Y2Mn2O5 (P42/m)

This crystal was derived from La2Ni2O5 (P42/m; itself a constructed crystal) by replacing La by Y, then replacing Ni by Mn.

We optimised the atoms and lattice with plane-wave r2SCAN in our DFT code, keeping the symmetry. For comparison we relaxed it with PBEsol (our DFT code) and the machine-learned potential MACE-MPA-0.

Computing times, on virtual CPUs of a shared AMD EPYC server
Method | k-points | One run
r2SCAN (our DFT code) | 5×5×6 | 2.3 min on 1 CPU
r2SCAN (VASP) | 5×5×6 | not given
PBEsol (our DFT code) | 5×5×6 | 85 s on 1 CPU
r2SCAN+rVV10 (our DFT code) | 5×5×6 | 51 s on 2 CPUs
HSE06 (VASP) | 3×3×3 | not given
MACE-MPA-0 | n/a | under 1 s on 1 CPU
One run is the wall time to compute the 18-atom cell from scratch, at fixed geometry with those k-points, plus any analysis of its bands, orbitals and charges, which differs between methods.

The formation energy's elemental references include antiferromagnetic fcc Mn. The density of states is a broadened average over interpolated bands, and can be 20% or more from the value at the Fermi level itself. The spins were started parallel, and another order may lie lower.

data_Y2Mn2O5
_symmetry_space_group_name_H-M 'P42/m'
_symmetry_Int_Tables_number 84
_cell_length_a 6.325
_cell_length_b 6.325
_cell_length_c 5.324
_cell_angle_alpha 90
_cell_angle_beta 90
_cell_angle_gamma 90
loop_
_atom_site_label
_atom_site_fract_x
_atom_site_fract_y
_atom_site_fract_z
O1 0 0 0.25
O2 0.4012 0.2023 0.2572
Mn1 0.5842 0.3221 0
Y1 0.0996 0.2612 0

At 0 K, MACE-MPA-0 finds it unstable against strain.

Property | r2SCAN | PBEsol | MACE-MPA-0
Formation energy (eV/atom) | −2.830 | −2.589 | n/a
Spin moment per atom (μB) | 0.67 | 0.67 | n/a
Volume per atom (Å³) | 11.83 | 11.57 | 13.26
Density of states within 0.4 eV of E_F (states/eV per atom) | 0.27 | 0.25 | n/a

It has no band gap in r2SCAN, and the states at the Fermi level are mainly Mn d. The hybrid HSE06 in our DFT code has no result, as its electronic state failed the program's own checks. The hybrid HSEsol in our DFT code has no result, as its electronic state failed the program's own checks.